Relaxed structures: P63/mmc Cd(10-10) on R-3m B13C2(01-12)

5 cells of Cd(10-10) on 3 of B13C2(01-12), with [0001] along [2-1-10]; the film is strained by +4.2% and +1.7% in the plane and −3.1% along its normal. The learned potential PET-MAD placed the film on the substrate, for up to three pairs of terminations. DFT then relaxed up to 6 Å on each side of the interface, with the rest of the substrate held and the rest of the film rigid, and the same atoms of each slab alone.

The slab of R-3m B13C2(01-12) alone (117 B and 18 C atoms), relaxed in r2SCAN+rVV10:
135
Lattice="0 5.6441 0 -15.5384 0 0 0 0 24" pbc="T T F"
B -12.351 4.807 6.715
B -7.172 4.807 6.715
B -1.992 4.807 6.715
B -12.675 0.646 6.928
B -7.496 0.646 6.928
B -2.316 0.646 6.928
B -10.895 5.295 6.948
B -5.715 5.295 6.948
B -0.536 5.295 6.948
B -14.572 2.838 7.691
B -9.392 2.838 7.691
B -4.213 2.838 7.691
B -13.119 3.716 7.737
B -7.94 3.716 7.737
B -2.76 3.716 7.737
B -13.119 1.961 7.755
B -7.94 1.961 7.755
B -2.76 1.961 7.755
C -15.249 0.012 8.093
C -10.07 0.012 8.093
C -4.89 0.012 8.093
B -14.635 1.375 8.571
B -9.456 1.375 8.571
B -4.276 1.375 8.571
B -14.617 4.276 8.582
B -9.438 4.276 8.582
B -4.258 4.276 8.582
B -11.57 5.588 8.575
B -6.391 5.588 8.575
B -1.211 5.588 8.575
B -12.145 2.831 8.979
B -10.438 2.826 9.033
B -6.965 2.831 8.979
B -5.259 2.826 9.033
B -1.786 2.831 8.979
B -0.079 2.826 9.033
B -13.13 1.374 9.503
B -7.95 1.374 9.503
B -2.771 1.374 9.503
B -13.13 4.268 9.508
B -7.95 4.268 9.508
B -2.771 4.268 9.508
C -12.389 5.644 9.825
C -7.21 5.644 9.825
C -2.03 5.644 9.825
B -14.637 1.912 10.275
B -9.458 1.912 10.275
B -4.278 1.912 10.275
B -14.635 3.731 10.283
B -9.456 3.731 10.283
B -4.276 3.731 10.283
B -13.087 2.821 10.472
B -7.908 2.821 10.472
B -2.728 2.821 10.472
B -11.667 0 11.27
B -6.488 0 11.27
B -1.308 0 11.27
B -15.284 0.893 11.502
B -10.105 0.893 11.502
B -4.925 0.893 11.502
B -15.284 4.751 11.502
B -10.105 4.751 11.502
B -4.925 4.751 11.502
C -12.318 2.822 11.86
C -7.138 2.822 11.86
C -1.959 2.822 11.86
B -11.606 1.454 12.301
B -6.426 1.454 12.301
B -1.247 1.454 12.301
B -11.606 4.19 12.301
B -6.426 4.19 12.301
B -1.247 4.19 12.301
B -14.311 0 12.704
B -9.132 0 12.704
B -3.953 0 12.704
B -12.586 0.001 12.785
B -7.406 0 12.785
B -2.227 0 12.785
B -13.434 2.822 12.764
B -8.255 2.822 12.764
B -3.075 2.822 12.764
B -15.277 1.435 13.222
B -10.097 1.435 13.222
B -4.918 1.435 13.222
B -15.277 4.209 13.223
B -10.097 4.209 13.223
B -4.918 4.209 13.223
C -14.589 2.822 13.629
C -9.409 2.822 13.629
C -4.23 2.822 13.629
B -11.617 0.891 14.01
B -6.438 0.891 14.01
B -1.258 0.891 14.01
B -11.617 4.755 14.008
B -6.437 4.755 14.008
B -1.258 4.755 14.008
B -15.259 0 14.271
B -10.079 0 14.271
B -4.9 0 14.271
B -13.772 2.823 14.99
B -8.592 2.823 14.99
B -3.413 2.823 14.99
B -12.24 1.941 15.242
B -7.061 1.941 15.242
B -1.881 1.941 15.242
B -12.239 3.705 15.239
B -7.059 3.704 15.239
B -1.88 3.705 15.239
C -14.534 0 15.858
C -9.354 0 15.858
C -4.175 0 15.858
B -13.774 1.382 16.015
B -8.595 1.382 16.015
B -3.415 1.382 16.015
B -13.771 4.267 16.003
B -8.591 4.267 16.003
B -3.412 4.267 16.003
B -14.812 2.815 16.322
B -9.633 2.814 16.322
B -4.454 2.815 16.322
B -11.286 2.826 16.487
B -6.106 2.826 16.487
B -0.927 2.826 16.487
B -10.554 5.639 16.736
B -5.375 5.639 16.736
B -0.195 5.639 16.736
B -12.197 1.368 16.895
B -7.018 1.368 16.895
B -1.838 1.368 16.895
B -12.195 4.28 16.891
B -7.015 4.28 16.891
B -1.836 4.28 16.891
C -11.82 0.002 17.402
C -6.641 0.002 17.402
C -1.462 0.002 17.402
